Relaxed surfaces of Cs3CaSn2Br9 (Pnma)

Miller indices refer to the conventional cell with roughly a = 9.7 Å, b = 13.3 Å, c = 16.6 Å. A slab's termination, or an adsorbate's site, needn't be the most stable one. Unless it was free, the lattice is the bulk crystal's, which may come from another functional.

A (011) slab (72 Br, 8 Ca, 24 Cs and 16 Sn atoms), relaxed in r2SCAN+rVV10:
120
Lattice="9.6661 0 0 0 21.29 0 0 0 37.5366" pbc="T T F"
Sn 6.083 7.337 8.412
Sn 8.416 17.982 8.412
Cs 5.719 1.923 9.267
Br 7.99 9.013 9.298
Cs 8.78 12.568 9.267
Br 6.509 19.658 9.298
Br 7.348 5.227 9.378
Br 7.151 15.872 9.378
Br 9.249 1.161 9.89
Br 5.25 11.806 9.89
Br 3.003 3.925 10.309
Br 1.83 14.57 10.309
Br 4.559 7.751 10.539
Br 0.274 18.396 10.539
Cs 0.841 6.79 11.01
Br 1.572 10.563 10.952
Cs 3.992 17.435 11.01
Br 3.261 21.208 10.952
Ca 6.312 9.858 11.717
Ca 8.187 20.503 11.717
Sn 1.645 1.999 11.869
Sn 3.188 12.644 11.869
Br 6.467 1.286 12.736
Cs 5.678 4.86 12.725
Br 8.033 11.931 12.736
Cs 8.821 15.505 12.725
Br 7.705 7.848 13.064
Br 6.794 18.493 13.064
Br 9.38 4.254 13.339
Br 5.119 14.899 13.339
Br 4.512 10.433 13.832
Br 0.321 21.078 13.832
Br 2.908 6.786 13.94
Br 1.925 17.431 13.94
Br 3.199 2.708 14.435
Cs 0.835 9.739 14.429
Br 1.634 13.353 14.435
Cs 3.998 20.384 14.429
Sn 8.166 1.928 15.089
Sn 6.333 12.573 15.089
Ca 1.559 4.856 15.486
Ca 3.274 15.501 15.486
Cs 5.711 7.66 16.09
Cs 8.788 18.305 16.09
Br 6.441 4.039 16.218
Br 8.058 14.684 16.218
Br 6.831 0.006 16.612
Br 9.464 6.929 16.593
Br 7.668 10.651 16.612
Br 5.035 17.574 16.593
Br 0.413 2.779 17.301
Br 4.421 13.424 17.301
Br 2.887 9.58 17.43
Br 1.946 20.225 17.43
Br 3.223 5.499 17.843
Br 1.611 16.144 17.843
Cs 4.031 1.87 17.939
Cs 0.802 12.515 17.939
Sn 8.103 4.789 18.643
Sn 6.396 15.434 18.643
Sn 1.563 7.659 18.894
Sn 3.27 18.304 18.894
Cs 5.635 10.578 19.597
Cs 8.864 21.223 19.597
Br 6.444 6.949 19.693
Br 8.056 17.594 19.693
Br 6.779 2.867 20.106
Br 7.72 13.512 20.106
Br 9.254 9.669 20.236
Br 5.246 20.314 20.236
Br 1.998 1.797 20.924
Br 0.202 5.519 20.943
Br 2.835 12.442 20.924
Br 4.631 16.164 20.943
Br 3.225 8.408 21.319
Br 1.608 19.053 21.319
Cs 3.955 4.788 21.446
Cs 0.878 15.433 21.446
Ca 8.107 7.592 22.051
Ca 6.392 18.237 22.051
Sn 1.5 10.52 22.448
Sn 3.333 21.165 22.448
Cs 8.832 2.709 23.107
Br 6.467 9.74 23.101
Cs 5.668 13.354 23.107
Br 8.032 20.385 23.101
Br 6.759 5.662 23.597
Br 7.741 16.307 23.597
Br 5.154 2.014 23.705
Br 9.345 12.659 23.705
Br 0.286 8.194 24.198
Br 4.547 18.839 24.198
Br 1.961 4.6 24.472
Br 2.872 15.245 24.472
Br 1.633 0.517 24.801
Cs 3.988 7.588 24.811
Br 3.2 11.162 24.801
Cs 0.845 18.233 24.811
Sn 8.021 10.448 25.667
Sn 6.478 21.093 25.667
Ca 3.354 2.59 25.82
Ca 1.479 13.235 25.82
Cs 8.825 5.658 26.526
Cs 5.674 16.302 26.526
Br 8.094 1.885 26.585
Br 6.405 12.53 26.585
Br 5.107 4.697 26.997
Br 9.392 15.342 26.997
Br 6.663 8.522 27.228
Br 7.836 19.167 27.228
Br 4.416 0.642 27.647
Br 0.417 11.287 27.647
Br 1.676 3.435 28.238
Br 2.318 7.221 28.158
Br 3.157 14.08 28.238
Br 2.515 17.866 28.158
Cs 3.947 10.525 28.27
Cs 0.886 21.17 28.27
Sn 3.583 5.111 29.125
Sn 1.25 15.756 29.125

A (011) slab (72 Br, 8 Ca, 24 Cs and 16 Sn atoms), relaxed in r2SCAN+rVV10:
120
Lattice="9.6661 0 0 0 21.29 0 0 0 36.715" pbc="T T F"
Br 1.794 8.832 8.154
Br 3.04 19.477 8.154
Br 4.878 2.078 8.296
Br 9.621 12.723 8.296
Cs 1.276 1.209 8.591
Cs 3.557 11.854 8.591
Br 1.454 4.777 9.033
Br 3.379 15.422 9.033
Sn 6.446 4.001 9.244
Sn 8.053 14.646 9.244
Ca 2.934 6.992 9.835
Ca 1.899 17.637 9.835
Cs 8.78 9.761 10.253
Cs 5.719 20.406 10.253
Br 5.076 8.83 10.437
Br 9.423 19.475 10.437
Br 7.788 2.214 10.751
Br 6.711 12.859 10.751
Br 8.106 6.352 10.984
Br 6.394 16.997 10.984
Br 4.612 4.707 11.194
Br 0.221 15.352 11.194
Br 2.847 1.023 11.769
Br 1.986 11.668 11.769
Cs 0.805 4.01 12.43
Br 1.773 7.679 12.375
Cs 4.028 14.655 12.43
Br 3.06 18.324 12.375
Sn 6.258 6.951 12.873
Sn 8.242 17.596 12.873
Sn 3.417 9.832 13.298
Sn 1.416 20.477 13.298
Cs 5.69 2.077 13.772
Cs 8.81 12.722 13.772
Br 7.81 9.148 13.869
Br 6.689 19.793 13.869
Br 7.562 5.097 14.485
Br 6.937 15.742 14.485
Br 9.388 1.434 14.907
Br 5.111 12.079 14.907
Br 2.989 3.981 15.339
Br 1.58 10.394 15.309
Br 1.844 14.626 15.339
Br 3.253 21.039 15.309
Br 4.464 7.884 15.542
Br 0.369 18.529 15.542
Cs 0.825 6.904 15.812
Cs 4.008 17.549 15.812
Ca 6.39 9.811 16.372
Ca 8.109 20.456 16.372
Sn 1.774 2.108 16.936
Sn 3.059 12.753 16.936
Br 6.269 1.22 17.282
Br 8.23 11.865 17.282
Cs 5.753 4.943 17.578
Cs 8.746 15.588 17.578
Br 7.748 7.897 17.881
Br 6.751 18.541 17.881
Br 9.627 4.051 17.97
Br 4.873 14.696 17.97
Br 4.793 10.608 18.745
Br 0.04 21.253 18.745
Br 2.915 6.762 18.834
Br 1.918 17.407 18.834
Cs 0.92 9.715 19.137
Cs 3.913 20.36 19.137
Br 3.397 2.793 19.433
Br 1.436 13.438 19.433
Sn 7.892 1.905 19.779
Sn 6.607 12.55 19.779
Ca 1.557 4.847 20.343
Ca 3.276 15.492 20.343
Cs 5.658 7.754 20.903
Cs 8.841 18.399 20.903
Br 9.297 6.774 21.173
Br 5.202 17.419 21.173
Br 6.677 0.033 21.376
Br 6.413 4.264 21.406
Br 7.822 10.678 21.376
Br 8.087 14.909 21.406
Br 0.278 2.579 21.808
Br 4.555 13.224 21.808
Br 2.729 9.561 22.23
Br 2.104 20.206 22.23
Br 2.977 5.511 22.846
Br 1.856 16.156 22.846
Cs 3.977 1.936 22.943
Cs 0.857 12.581 22.943
Sn 8.25 4.827 23.417
Sn 6.249 15.472 23.417
Sn 1.424 7.707 23.842
Sn 3.409 18.352 23.842
Cs 8.862 0.004 24.285
Br 6.606 6.979 24.34
Cs 5.638 10.649 24.285
Br 7.893 17.624 24.34
Br 6.819 2.991 24.946
Br 7.68 13.636 24.946
Br 9.445 9.951 25.521
Br 5.054 20.596 25.521
Br 3.272 8.306 25.731
Br 1.561 18.951 25.731
Br 1.878 1.799 25.964
Br 2.955 12.444 25.964
Br 0.243 5.828 26.278
Br 4.59 16.473 26.278
Cs 3.947 4.898 26.462
Cs 0.886 15.543 26.462
Ca 7.767 7.666 26.88
Ca 6.732 18.311 26.88
Sn 3.22 0.013 27.471
Sn 1.613 10.658 27.471
Br 6.288 9.881 27.682
Br 8.212 20.526 27.682
Cs 8.39 2.805 28.124
Cs 6.109 13.449 28.124
Br 4.788 1.936 28.419
Br 0.045 12.581 28.419
Br 6.627 5.826 28.561
Br 7.873 16.471 28.561

A (110) slab (72 Br, 8 Ca, 24 Cs and 16 Sn atoms), relaxed in r2SCAN+rVV10:
120
Lattice="16.5437 0 0 0 16.5228 0 0 0 32.8784" pbc="T T F"
Br 11.782 12.359 8.344
Cs 13.523 15.382 8.62
Sn 0.939 10.213 9.193
Br 2.143 7.273 9.27
Br 8.492 10.2 9.283
Br 16.462 12.785 9.32
Br 13.09 2.403 9.446
Br 9.946 15.744 9.444
Ca 9.415 12.967 9.604
Cs 11.22 5.423 9.878
Cs 5.408 8.465 10.141
Br 3.207 11.168 10.231
Sn 7.219 0.346 10.321
Br 16.383 0.079 10.461
Br 8.255 2.855 10.453
Sn 15.564 2.981 10.47
Br 6.608 13.41 10.512
Br 14.891 5.764 10.933
Br 11.828 8.762 10.857
Cs 2.814 14.699 11.053
Cs 13.702 11.824 11.329
Br 4.794 1.18 11.463
Br 8.295 6.698 11.563
Br 16.524 9.481 11.67
Ca 1.024 6.69 11.789
Sn 9.381 9.44 11.849
Br 1.873 3.877 11.891
Br 13.031 15.2 12.148
Br 10.188 12.338 12.243
Cs 11.051 1.613 12.382
Cs 5.496 4.539 12.505
Br 8.072 16.16 12.833
Br 14.69 2.365 13.017
Br 3.467 7.508 13.012
Ca 15.521 16.007 13.147
Br 6.437 10.364 13.173
Sn 7.242 13.165 13.283
Br 0.04 13.275 13.343
Br 11.724 5.093 13.434
Cs 13.649 8.157 13.83
Cs 2.85 10.936 13.909
Br 1.665 0.414 14.009
Br 4.725 13.965 14.126
Br 8.253 3.06 14.409
Sn 0.993 3.294 14.496
Sn 9.293 5.777 14.513
Br 0.008 6.127 14.486
Br 10.046 8.694 14.925
Br 13.097 11.62 14.888
Cs 5.311 0.893 15.004
Cs 11.045 14.601 15.1
Br 3.437 3.962 15.491
Br 16.423 9.797 15.532
Br 6.377 6.715 15.711
Br 14.586 15.537 15.815
Ca 7.352 9.516 15.851
Sn 15.544 12.444 15.92
Br 11.681 1.51 15.96
Br 8.375 12.18 16.101
Cs 13.815 4.325 16.331
Cs 2.729 7.426 16.548
Br 8.169 16.095 16.777
Br 4.862 10.241 16.919
Ca 9.191 2.235 17.027
Sn 0.999 15.83 16.959
Br 1.957 12.737 17.063
Br 10.166 5.036 17.168
Br 0.12 1.954 17.346
Br 13.107 7.789 17.387
Cs 5.499 13.673 17.778
Cs 11.233 10.858 17.875
Br 3.447 0.131 17.991
Br 6.498 3.058 17.953
Br 16.535 5.624 18.392
Sn 7.251 5.974 18.365
Sn 15.551 8.457 18.383
Br 8.291 8.691 18.47
Br 11.818 14.309 18.753
Br 14.878 11.338 18.869
Cs 13.693 0.815 18.969
Cs 2.894 3.594 19.049
Br 4.82 6.659 19.444
Br 16.504 15 19.536
Sn 9.302 15.109 19.596
Br 10.107 1.388 19.706
Ca 1.023 12.267 19.731
Br 13.076 4.243 19.867
Br 1.854 9.387 19.861
Br 8.472 12.114 20.046
Cs 11.047 7.213 20.373
Cs 5.492 10.139 20.497
Br 6.356 15.936 20.635
Br 3.513 13.075 20.73
Sn 7.163 2.312 21.029
Br 14.671 7.874 20.988
Ca 15.52 5.061 21.089
Br 0.02 2.271 21.208
Br 8.249 5.054 21.315
Br 11.75 10.572 21.416
Cs 2.842 16.45 21.549
Cs 13.73 13.575 21.825
Br 1.652 5.987 21.946
Br 4.716 2.989 22.021
Sn 0.98 8.771 22.409
Br 8.288 8.896 22.426
Br 0.161 11.673 22.417
Br 9.936 14.865 22.366
Br 13.336 0.583 22.647
Sn 9.324 11.405 22.558
Cs 11.135 3.286 22.738
Cs 5.324 6.329 23.001
Ca 7.128 15.308 23.274
Br 3.453 9.348 23.433
Br 6.598 12.531 23.434
Br 8.052 1.552 23.596
Br 14.401 4.478 23.609
Br 0.081 15.489 23.559
Sn 15.604 1.538 23.685
Cs 3.021 12.892 24.258
Br 4.762 15.916 24.534

A (101) slab (72 Br, 8 Ca, 24 Cs and 16 Sn atoms), relaxed in r2SCAN+rVV10:
120
Lattice="13.4003 0 0 0 19.1606 0 0 0 33.2298" pbc="T T F"
Br 10.05 10.19 8.196
Br 1.112 10.306 8.221
Br 5.588 10.306 8.221
Cs 7.839 7.665 9.077
Cs 12.262 7.665 9.077
Cs 3.35 7.753 9.202
Br 3.35 13.599 9.413
Br 7.83 4.052 9.49
Br 12.271 4.052 9.49
Br 3.35 4.173 9.467
Br 7.892 13.62 9.55
Br 12.208 13.62 9.55
Ca 10.05 11.821 10.43
Sn 1.063 11.851 10.405
Sn 5.638 11.851 10.405
Cs 10.05 16.358 10.597
Cs 1.162 16.147 10.713
Cs 5.538 16.147 10.713
Br 10.05 0.905 11.154
Br 1.229 0.583 11.252
Br 5.471 0.583 11.252
Sn 1.069 3.906 11.34
Sn 5.631 3.906 11.34
Ca 10.05 3.886 11.39
Br 7.874 10.228 11.631
Br 12.227 10.228 11.631
Br 1.094 6.653 11.713
Br 5.606 6.653 11.713
Br 10.05 6.705 11.67
Br 3.35 10.273 11.844
Br 10.05 13.528 12.933
Ca 3.35 0.624 13.256
Sn 7.752 0.604 13.251
Sn 12.349 0.604 13.251
Br 1.221 13.612 13.293
Br 5.479 13.612 13.293
Br 7.819 16.948 13.273
Br 12.282 16.948 13.273
Br 3.35 16.966 13.336
Br 7.918 3.738 13.411
Br 12.182 3.738 13.411
Br 3.35 3.542 13.507
Ca 3.35 11.922 14.314
Sn 7.754 11.947 14.311
Sn 12.347 11.947 14.311
Cs 7.861 7.414 14.429
Cs 12.239 7.414 14.429
Cs 3.35 7.334 14.451
Br 1.135 0.636 15.189
Br 5.566 0.636 15.189
Br 10.05 0.563 15.177
Br 1.143 10.214 15.207
Br 5.557 10.214 15.207
Br 10.05 10.255 15.269
Cs 10.05 16.073 15.97
Cs 1.159 16.098 16.052
Cs 5.542 16.098 16.052
Br 1.098 5.45 16.518
Br 5.602 5.45 16.518
Br 10.05 5.483 16.487
Br 3.35 13.333 16.743
Br 7.798 13.366 16.711
Br 12.302 13.366 16.711
Cs 7.859 2.718 17.177
Cs 12.242 2.718 17.177
Cs 3.35 2.743 17.26
Br 3.35 8.561 17.96
Br 7.843 8.602 18.023
Br 12.257 8.602 18.023
Br 7.835 18.179 18.041
Br 12.266 18.179 18.041
Br 3.35 18.253 18.052
Cs 1.161 11.402 18.801
Cs 5.539 11.402 18.801
Cs 10.05 11.482 18.779
Sn 1.054 6.869 18.919
Sn 5.646 6.869 18.919
Ca 10.05 6.894 18.916
Br 10.05 15.274 19.723
Br 1.218 15.078 19.819
Br 5.482 15.078 19.819
Br 10.05 1.849 19.894
Br 7.921 5.204 19.937
Br 12.179 5.204 19.937
Br 1.118 1.868 19.957
Br 5.582 1.868 19.957
Sn 1.051 18.212 19.979
Sn 5.649 18.212 19.979
Ca 10.05 18.192 19.974
Br 3.35 5.288 20.296
Br 10.05 8.543 21.386
Br 7.794 12.162 21.517
Br 12.306 12.162 21.517
Br 1.174 8.588 21.599
Br 5.527 8.588 21.599
Br 3.35 12.111 21.56
Ca 3.35 14.93 21.84
Sn 7.769 14.91 21.89
Sn 12.331 14.91 21.89
Br 7.93 18.232 21.978
Br 12.171 18.232 21.978
Br 3.35 17.911 22.076
Cs 7.862 2.668 22.517
Cs 12.238 2.668 22.517
Cs 3.35 2.458 22.633
Ca 3.35 6.995 22.8
Sn 7.763 6.965 22.825
Sn 12.338 6.965 22.825
Br 1.192 5.195 23.679
Br 5.508 5.195 23.679
Br 1.13 14.764 23.74
Br 5.571 14.764 23.74
Br 10.05 5.217 23.817
Br 10.05 14.642 23.763
Cs 10.05 11.062 24.028
Cs 1.139 11.151 24.153
Cs 5.562 11.151 24.153
Br 7.812 8.51 25.009
Br 12.289 8.51 25.009
Br 3.35 8.625 25.034

A (001) slab (36 Br, 4 Ca, 12 Cs and 8 Sn atoms), relaxed in r2SCAN+rVV10:
60
Lattice="9.6661 0 0 0 13.4003 0 0 0 32.9297" pbc="T T F"
Br 6.369 7.904 8.324
Br 6.369 12.196 8.324
Br 6.277 3.35 8.365
Sn 8.062 1.091 9.118
Sn 8.062 5.609 9.118
Ca 7.963 10.05 9.418
Br 0.162 7.922 10.036
Br 0.162 12.179 10.036
Br 0.196 3.35 10.127
Cs 3.86 7.857 10.974
Cs 3.86 12.243 10.974
Cs 3.924 3.35 11.055
Br 6.795 1.078 11.511
Br 6.795 5.623 11.511
Br 6.598 10.05 11.821
Br 1.953 1.099 13.034
Br 1.953 5.602 13.034
Br 1.92 10.05 13.039
Cs 8.81 3.35 13.566
Cs 8.794 7.842 13.615
Cs 8.794 12.258 13.615
Br 5.016 7.888 14.55
Br 5.016 12.212 14.55
Br 5.223 3.35 14.7
Sn 3.251 1.056 15.472
Sn 3.251 5.644 15.472
Ca 3.283 10.05 15.484
Br 1.561 3.35 16.421
Br 8.05 1.145 16.458
Br 8.05 5.555 16.458
Br 1.616 7.845 16.472
Br 8.105 10.05 16.509
Br 1.616 12.255 16.472
Ca 6.383 3.35 17.446
Sn 6.416 7.756 17.457
Sn 6.416 12.344 17.457
Br 4.443 10.05 18.23
Br 4.651 1.188 18.379
Br 4.651 5.512 18.379
Cs 0.872 1.142 19.315
Cs 0.872 5.558 19.315
Cs 0.856 10.05 19.364
Br 7.746 3.35 19.891
Br 7.713 7.799 19.896
Br 7.713 12.302 19.896
Br 3.068 3.35 21.108
Br 2.872 7.778 21.419
Br 2.872 12.323 21.419
Cs 5.742 10.05 21.875
Cs 5.807 1.157 21.956
Cs 5.807 5.543 21.956
Br 9.47 10.05 22.803
Br 9.504 1.222 22.894
Br 9.504 5.478 22.894
Ca 1.703 3.35 23.511
Sn 1.604 7.791 23.811
Sn 1.604 12.309 23.811
Br 3.297 1.204 24.606
Br 3.297 5.496 24.606
Br 3.389 10.05 24.565

A (120) slab (72 Br, 8 Ca, 24 Cs and 16 Sn atoms), relaxed in r2SCAN+rVV10 with the first 50 atoms held:
120
Lattice="16.5437 0 0 0 23.5224 0 0 0 29.1984" pbc="T T F"
Cs 13.737 10.674 12.307
Br 4.814 3.305 12.602
Br 8.275 15.361 12.74
Ca 0.986 19.231 12.733
Br 8.358 19.254 12.749
Br 6.367 22.958 12.732
Sn 15.512 15.353 12.844
Br 11.7 7.762 12.935
Br 10.177 11.548 12.976
Cs 11.079 4.224 13.129
Cs 2.807 0.368 13.316
Br 1.905 16.567 13.469
Br 3.428 20.353 13.51
Sn 7.24 12.762 13.601
Br 14.639 5.157 13.713
Br 0.086 8.861 13.697
Ca 9.258 8.884 13.712
Br 0.003 12.754 13.705
Br 13.086 1.288 13.843
Cs 5.465 17.441 14.138
Cs 13.661 21.248 14.131
Br 6.517 9.834 14.371
Br 4.814 13.83 14.385
Br 8.275 2.302 14.612
Sn 15.512 2.397 14.568
Sn 1.032 6.168 14.63
Br 8.269 6.263 14.586
Br 11.73 18.257 14.814
Br 10.026 22.253 14.827
Cs 2.883 10.839 15.068
Cs 11.079 14.647 15.061
Br 3.458 7.277 15.355
Br 1.905 3.408 15.486
Br 16.541 19.333 15.493
Ca 7.286 23.204 15.486
Br 16.458 23.226 15.502
Sn 9.304 19.325 15.598
Br 13.116 11.734 15.688
Br 14.639 15.52 15.729
Cs 13.737 8.196 15.882
Cs 5.465 4.341 16.069
Br 6.367 20.539 16.222
Br 4.844 0.803 16.264
Br 8.186 12.833 16.45
Sn 1.032 16.734 16.354
Br 10.177 9.129 16.466
Ca 15.558 12.856 16.466
Br 8.269 16.726 16.458
Br 11.73 5.26 16.597
Cs 2.807 21.413 16.891
Br 0.061 0.517 8.387
Br 0.091 4.663 8.375
Br 8.231 17.741 9.08
Sn 0.98 21.567 9.147
Cs 2.665 2.72 9.413
Br 11.774 10.532 9.359
Cs 11.13 6.975 9.54
Br 9.951 14.101 9.496
Br 3.326 22.676 9.857
Br 12.893 3.976 10.133
Ca 7.368 15.313 10.08
Br 1.924 18.835 10.132
Sn 9.394 11.437 10.201
Cs 13.633 0.562 10.27
Cs 5.465 19.801 10.448
Br 14.719 7.662 10.498
Br 6.323 12.655 10.718
Br 4.853 16.329 10.727
Ca 15.425 4.921 10.812
Sn 0.885 8.696 11.044
Br 8.217 4.755 11.068
Br 8.283 8.658 11.059
Cs 11.158 17.396 11.148
Br 11.804 21.02 11.182
Br 10.19 1.104 11.37
Cs 2.903 13.567 11.391
Br 1.77 6.165 11.462
Br 3.37 9.855 11.689
Br 16.472 21.83 11.727
Sn 7.358 2.273 11.922
Br 16.519 2.336 11.933
Sn 9.386 22.006 11.999
Br 13.118 14.377 12.085
Cs 5.416 6.898 12.204
Br 14.82 18.093 12.281
Br 1.724 13.994 16.918
Cs 11.128 1.666 16.994
Br 3.425 17.71 17.114
Sn 7.158 10.081 17.199
Br 0.024 6.229 17.266
Sn 9.185 6.292 17.276
Br 0.071 10.257 17.471
Br 13.173 22.232 17.509
Br 14.773 2.4 17.736
Br 6.353 7.461 17.829
Cs 13.64 18.521 17.807
Br 4.74 11.068 18.017
Br 8.327 3.81 18.13
Cs 5.386 14.692 18.05
Br 8.261 23.429 18.139
Sn 15.659 23.391 18.155
Ca 1.119 3.644 18.386
Br 11.691 15.758 18.472
Br 10.221 19.433 18.48
Br 1.825 0.903 18.701
Cs 11.079 12.286 18.75
Cs 2.91 8.003 18.929
Sn 7.15 20.651 18.998
Br 3.651 4.589 19.065
Br 14.619 13.252 19.066
Ca 9.176 16.774 19.119
Br 13.218 9.412 19.341
Cs 5.414 1.59 19.658
Br 6.593 17.986 19.703
Cs 13.878 5.845 19.785
Br 4.77 21.556 19.84
Sn 15.564 10.52 20.052
Br 8.313 14.347 20.118
Br 16.453 3.902 20.823
Br 16.483 8.048 20.811

A (111) slab (72 Br, 8 Ca, 24 Cs and 16 Sn atoms), relaxed in r2SCAN+rVV10 with the first 68 atoms held:
120
Lattice="16.5228 0 0 5.6549 18.3071 0 0 0 32.6886" pbc="T T F"
Ca 21.157 16.14 12.594
Cs 13.26 8.935 12.734
Cs 19.721 11.791 12.736
Br 9.131 12.847 12.792
Br 7.391 17.053 12.812
Cs 14.13 2.658 12.87
Cs 13.324 18.109 12.869
Ca 11.889 13.76 13.01
Br 16.267 10.879 13.318
Br 11.824 5.517 13.386
Br 14.651 14.676 13.389
Br 8.385 3.511 13.528
Ca 9.062 6.389 13.855
Br 9.86 9.07 13.9
Br 4.622 1.396 14.014
Sn 5.368 4.057 14.063
Br 6.304 7.136 14.423
Br 2.631 4.969 14.556
Br 5.458 14.117 14.553
Br 20.358 17.872 14.64
Sn 8.195 15.076 14.947
Br 12.575 11.784 15.037
Br 11.213 15.836 15.031
Cs 6.905 10.748 15.115
Cs 1.135 1.568 15.17
Cs 16.894 7.848 15.205
Sn 15.463 12.621 15.308
Cs 16.958 16.885 15.274
Br 3.418 9.744 15.713
Br 18.313 13.483 15.698
Br 15.485 4.485 15.771
Br 11.988 2.164 16.021
Sn 12.636 5.332 16.192
Br 13.439 7.976 16.279
Br 8.297 0.261 16.409
Sn 9.1 2.904 16.497
Br 9.748 6.072 16.668
Br 6.25 3.752 16.917
Br 9.078 13.06 16.991
Br 7.45 16.799 16.976
Cs 10.433 9.658 17.414
Sn 11.928 13.923 17.381
Cs 4.842 0.388 17.484
Cs 4.078 6.668 17.519
Cs 20.486 15.795 17.574
Br 16.178 10.708 17.658
Sn 19.196 11.468 17.741
Br 14.816 14.76 17.652
Br 7.033 8.671 18.048
Br 2.583 3.267 18.133
Br 5.41 12.426 18.135
Br 15.432 1.1 18.265
Sn 16.368 4.179 18.625
Br 17.114 6.841 18.675
Ca 12.674 1.847 18.834
Br 17.53 17.474 18.789
Br 13.351 4.725 19.16
Br 9.912 2.72 19.303
Br 12.74 11.868 19.3
Br 11.124 15.664 19.371
Ca 15.502 12.783 19.678
Cs 7.605 5.578 19.818
Cs 14.066 8.434 19.82
Br 3.476 9.49 19.876
Br 18.259 13.696 19.897
Cs 7.67 14.752 19.953
Cs 14.13 17.608 19.955
Ca 6.234 10.403 20.094
Cs 16.773 1.873 8.414
Br 17.754 5.226 8.921
Br 7.723 17.156 8.892
Br 13.871 3.689 9.356
Sn 14.795 6.22 9.366
Br 7.838 1.355 9.799
Br 12.221 7.104 9.84
Cs 10.204 3.805 10.283
Cs 4.427 1.046 10.387
Sn 17.729 17.119 10.42
Cs 9.66 10.064 10.487
Br 20.261 18.075 10.517
Br 5.367 14.291 10.62
Sn 8.2 15.178 10.724
Br 12.544 11.955 10.985
Br 8.359 6.725 11.093
Br 4.649 4.469 11.228
Br 10.972 15.939 11.198
Ca 1.883 5.207 11.678
Sn 5.554 7.546 11.681
Br 6.195 10.187 11.658
Br 1.065 2.473 11.758
Br 15.555 6.102 12.025
Br 2.697 7.996 12.13
Br 11.225 0.589 12.187
Br 18.354 15.265 12.253
Br 9.037 11.278 20.436
Br 10.511 7.647 20.501
Br 2.516 0.24 20.558
Br 6.181 2.134 20.663
Br 4.148 5.763 20.931
Sn 16.182 0.691 21.008
Ca 3.33 3.03 21.01
Br 21.196 16.356 21.031
Br 17.086 3.767 21.461
Br 16.419 10.604 21.491
Br 13.377 1.511 21.595
Br 14.846 14.588 21.704
Sn 19.191 11.365 21.964
Br 5.501 12.253 22.068
Br 7.13 8.469 22.172
Cs 17.731 16.479 22.201
Cs 17.309 7.19 22.302
Sn 9.662 9.424 22.268
Cs 11.531 4.431 22.405
Br 9.515 1.132 22.848
Br 13.898 6.881 22.889
Sn 6.941 2.016 23.323
Br 7.865 4.547 23.333
Br 3.982 3.011 23.768
Br 3.145 9.388 23.796
Cs 4.963 6.363 24.274
